Relaxed surfaces of Ir3Si (I4/mcm)

Miller indices refer to the conventional cell with roughly a = 5.3 Å, c = 8.0 Å. A slab's termination, or an adsorbate's site, needn't be the most stable one. Unless it was free, the lattice is the bulk crystal's, which may come from another functional.

A (101) slab with N added as an adsorbate (Ir12NSi4), relaxed in r2SCAN with the first 8 atoms held:
17
Lattice="5.2441 0 0 -2.6221 4.7735 0 0 0 21.4714" pbc="T T F"
Ir 3.574 2.426 6.055
Si 2.456 4.525 6.155
Ir 0.049 4.471 6.289
Ir 0.998 1.878 6.427
Ir 4.283 0.984 8.141
Si 0.076 3.127 8.334
Ir 2.579 3.159 8.374
Ir 1.655 0.542 8.68
Ir 0.958 4.229 10.303
Ir 0.045 1.619 10.618
Si 2.532 1.632 10.612
Ir -1.671 3.753 10.826
Si 0.097 0.174 12.712
Ir 1.661 2.753 12.669
Ir 2.563 0.138 12.838
Ir -0.929 2.291 13.057
N 2.702 1.722 13.977

A (101) slab with N added as an adsorbate (Ir12NSi4), relaxed in r2SCAN with the first 8 atoms held:
17
Lattice="5.2441 0 0 -2.6221 4.7735 0 0 0 21.4714" pbc="T T F"
Ir 3.574 2.426 6.055
Si 2.456 4.525 6.155
Ir 0.049 4.471 6.289
Ir 0.998 1.878 6.427
Ir 4.283 0.984 8.141
Si 0.076 3.127 8.334
Ir 2.579 3.159 8.374
Ir 1.655 0.542 8.68
Ir 0.965 4.226 10.322
Si 2.614 1.658 10.533
Ir 0.042 1.635 10.582
Ir -1.661 3.789 10.835
Ir 1.746 2.736 12.629
Si 0.204 0.163 12.792
Ir 2.618 0.091 12.869
Ir -0.881 2.229 13.006
N 0.341 3.293 14.013

A (101) slab with O added as an adsorbate (Ir12OSi4), relaxed in r2SCAN with the first 8 atoms held:
17
Lattice="5.2441 0 0 -2.6221 4.7735 0 0 0 21.4714" pbc="T T F"
Ir 3.574 2.426 6.055
Si 2.456 4.525 6.155
Ir 0.049 4.471 6.289
Ir 0.998 1.878 6.427
Ir 4.283 0.984 8.141
Si 0.076 3.127 8.334
Ir 2.579 3.159 8.374
Ir 1.655 0.542 8.68
Ir 0.981 4.201 10.319
Si 2.701 1.67 10.523
Ir 0.007 1.637 10.562
Ir -1.665 3.873 10.89
Ir 1.65 2.629 12.466
Ir 2.795 0.18 12.743
Si 0.104 0.053 12.982
Ir -0.953 2.221 12.951
O -1.261 4.146 13.973

A (101) slab with O added as an adsorbate (Ir12OSi4), relaxed in r2SCAN with the first 8 atoms held:
17
Lattice="5.2441 0 0 -2.6221 4.7735 0 0 0 21.4714" pbc="T T F"
Ir 3.574 2.426 6.055
Si 2.456 4.525 6.155
Ir 0.049 4.471 6.289
Ir 0.998 1.878 6.427
Ir 4.283 0.984 8.141
Si 0.076 3.127 8.334
Ir 2.579 3.159 8.374
Ir 1.655 0.542 8.68
Ir 0.972 4.221 10.27
Ir 0.013 1.651 10.611
Si 2.607 1.676 10.58
Ir -1.676 3.858 10.881
Ir 1.579 2.815 12.486
Ir 2.713 0.342 12.618
Si 0.296 0.37 12.938
Ir -0.954 2.475 12.979
O 2.846 3.759 13.962

A (101) slab with H added as an adsorbate (HIr12Si4), relaxed in r2SCAN with the first 8 atoms held:
17
Lattice="5.2441 0 0 -2.6221 4.7735 0 0 0 21.4714" pbc="T T F"
Ir 3.574 2.426 6.055
Si 2.456 4.525 6.155
Ir 0.049 4.471 6.289
Ir 0.998 1.878 6.427
Ir 4.283 0.984 8.141
Si 0.076 3.127 8.334
Ir 2.579 3.159 8.374
Ir 1.655 0.542 8.68
Ir 0.963 4.224 10.312
Ir 0.016 1.634 10.563
Si 2.525 1.634 10.665
Ir -1.688 3.781 10.821
Ir 1.638 2.875 12.567
Ir 2.569 0.275 12.702
Si 0.157 0.253 12.809
Ir -0.968 2.321 13.015
H -0.576 2.29 14.552

A (101) slab with H added as an adsorbate (HIr12Si4), relaxed in r2SCAN with the first 8 atoms held:
17
Lattice="5.2441 0 0 -2.6221 4.7735 0 0 0 21.4714" pbc="T T F"
Ir 3.574 2.426 6.055
Si 2.456 4.525 6.155
Ir 0.049 4.471 6.289
Ir 0.998 1.878 6.427
Ir 4.283 0.984 8.141
Si 0.076 3.127 8.334
Ir 2.579 3.159 8.374
Ir 1.655 0.542 8.68
Ir 0.975 4.21 10.292
Ir 0.038 1.614 10.601
Si 2.538 1.622 10.637
Ir -1.67 3.76 10.833
Ir 1.675 2.901 12.581
Ir 2.583 0.321 12.677
Si 0.168 0.243 12.801
Ir -0.949 2.337 13.004
H 0.365 2.877 13.92
